Relaxed structures: Sb(0001) on LaScO3(100) (orthorhombic perovskite structure)

The metal film is strained to fit the substrate, and the learned potential PET-MAD placed it. DFT then relaxed the substrate's upper half and the film's two nearest planes, with the rest of the film rigid.

The substrate's slab alone (24 La, 72 O and 24 Sc atoms), relaxed in r2SCAN+rVV10:
120
Lattice="-8.0714 0 0 0 -16.9937 0 0 0 33.2055" pbc="T T F"
O -7.952 -16.102 5.5
O -4.155 -16.102 5.501
O -7.952 -10.438 5.5
O -4.155 -10.438 5.501
O -7.952 -4.773 5.5
O -4.155 -4.773 5.501
O -6.054 -13.656 6.114
O -6.054 -7.992 6.114
O -6.054 -2.327 6.114
La -2.018 -16.884 6.211
La -2.018 -11.22 6.211
La -2.018 -5.555 6.211
Sc -7.97 -14.326 6.434
Sc -4.138 -14.326 6.433
Sc -7.97 -8.661 6.434
Sc -4.138 -8.661 6.433
Sc -7.97 -2.997 6.434
Sc -4.138 -2.997 6.433
O -2.018 -14.537 6.499
La -6.055 -11.359 6.536
O -2.018 -8.872 6.499
La -6.055 -5.694 6.536
O -2.018 -3.208 6.499
La -6.055 -0.03 6.536
O -3.653 -12.528 7.526
O -0.382 -12.528 7.526
O -3.653 -6.863 7.526
O -0.382 -6.863 7.526
O -3.653 -1.199 7.526
O -0.382 -1.199 7.526
O -7.659 -15.276 8.153
O -4.447 -15.275 8.154
O -7.659 -9.612 8.153
O -4.447 -9.61 8.154
O -7.659 -3.947 8.153
O -4.447 -3.946 8.154
La -2.019 -14.06 8.971
La -2.019 -8.396 8.971
La -2.019 -2.731 8.971
O -6.054 -11.895 9.076
O -6.054 -6.23 9.076
O -6.054 -0.566 9.076
Sc -8.049 -11.358 9.234
Sc -4.059 -11.358 9.233
Sc -8.049 -5.694 9.234
Sc -4.059 -5.694 9.233
Sc -8.049 -0.029 9.234
Sc -4.059 -0.029 9.233
O -2.018 -16.464 9.326
O -2.018 -10.8 9.326
O -2.018 -5.135 9.326
La -6.054 -14.22 9.602
La -6.054 -8.556 9.602
La -6.054 -2.891 9.602
O -3.618 -13.004 10.446
O -0.418 -13.004 10.446
O -3.618 -7.339 10.446
O -0.418 -7.339 10.446
O -3.618 -1.675 10.446
O -0.418 -1.675 10.446
O -7.654 -15.836 10.974
O -4.453 -15.836 10.974
O -7.654 -10.171 10.974
O -4.453 -10.171 10.974
O -7.654 -4.507 10.974
O -4.453 -4.507 10.974
La -2.019 -11.388 11.819
La -2.019 -5.723 11.819
La -2.019 -0.059 11.819
O -6.054 -13.632 12.096
O -6.054 -7.968 12.096
O -6.054 -2.303 12.096
Sc -4.013 -14.191 12.186
Sc -0.024 -14.191 12.186
Sc -4.013 -8.526 12.186
Sc -0.024 -8.526 12.186
Sc -4.013 -2.861 12.186
Sc -0.024 -2.862 12.186
O -2.019 -14.727 12.344
O -2.019 -9.062 12.344
O -2.019 -3.398 12.344
La -6.053 -16.892 12.449
La -6.053 -11.228 12.449
La -6.053 -5.563 12.449
O -3.626 -12.443 13.266
O -0.414 -12.445 13.267
O -3.626 -6.778 13.266
O -0.414 -6.78 13.267
O -3.626 -1.114 13.266
O -0.414 -1.115 13.267
O -7.69 -15.361 13.892
O -4.419 -15.361 13.892
O -7.69 -9.697 13.892
O -4.419 -9.696 13.892
O -7.69 -4.032 13.892
O -4.419 -4.032 13.892
La -2.018 -14.191 14.883
O -6.054 -11.704 14.921
La -2.018 -8.527 14.883
O -6.054 -6.039 14.921
La -2.018 -2.862 14.883
O -6.054 -0.374 14.921
Sc -3.935 -11.494 14.986
Sc -0.102 -11.494 14.986
Sc -3.935 -5.83 14.986
Sc -0.102 -5.83 14.986
Sc -3.935 -0.165 14.986
Sc -0.102 -0.165 14.986
La -6.054 -14.052 15.206
La -6.054 -8.388 15.206
La -6.054 -2.723 15.206
O -2.018 -16.489 15.306
O -2.018 -10.824 15.306
O -2.018 -5.16 15.306
O -3.917 -13.271 15.918
O -0.119 -13.271 15.918
O -3.917 -7.606 15.918
O -0.119 -7.606 15.918
O -3.917 -1.942 15.918
O -0.119 -1.942 15.918

The strained film alone (48 Sb atoms), relaxed in r2SCAN+rVV10:
48
Lattice="-8.0714 0 0 0 -16.9937 0 0 0 33.2055" pbc="T T F"
Sb -1.959 -16.644 17.665
Sb -5.995 -14.52 17.665
Sb -1.959 -12.395 17.665
Sb -5.995 -10.271 17.665
Sb -1.959 -8.147 17.665
Sb -5.995 -6.023 17.665
Sb -1.959 -3.899 17.665
Sb -5.995 -1.774 17.665
Sb -7.353 -16.644 19.125
Sb -3.317 -14.52 19.125
Sb -7.353 -12.395 19.125
Sb -3.317 -10.271 19.125
Sb -7.353 -8.147 19.125
Sb -3.317 -6.023 19.125
Sb -7.353 -3.898 19.125
Sb -3.317 -1.774 19.125
Sb -4.896 -16.645 21.374
Sb -0.861 -14.521 21.374
Sb -4.896 -12.397 21.374
Sb -0.861 -10.273 21.374
Sb -4.896 -8.148 21.374
Sb -0.861 -6.024 21.374
Sb -4.896 -3.9 21.374
Sb -0.861 -1.776 21.374
Sb -2.206 -16.645 22.885
Sb -6.242 -14.521 22.885
Sb -2.206 -12.397 22.885
Sb -6.242 -10.273 22.885
Sb -2.206 -8.148 22.885
Sb -6.242 -6.024 22.885
Sb -2.206 -3.9 22.885
Sb -6.242 -1.776 22.885
Sb -7.587 -16.645 25.156
Sb -3.551 -14.521 25.156
Sb -7.587 -12.397 25.156
Sb -3.551 -10.273 25.156
Sb -7.587 -8.148 25.156
Sb -3.551 -6.024 25.156
Sb -7.587 -3.9 25.156
Sb -3.551 -1.776 25.156
Sb -4.896 -16.645 26.666
Sb -0.861 -14.521 26.666
Sb -4.896 -12.397 26.666
Sb -0.861 -10.273 26.666
Sb -4.896 -8.148 26.666
Sb -0.861 -6.024 26.666
Sb -4.896 -3.9 26.666
Sb -0.861 -1.776 26.666
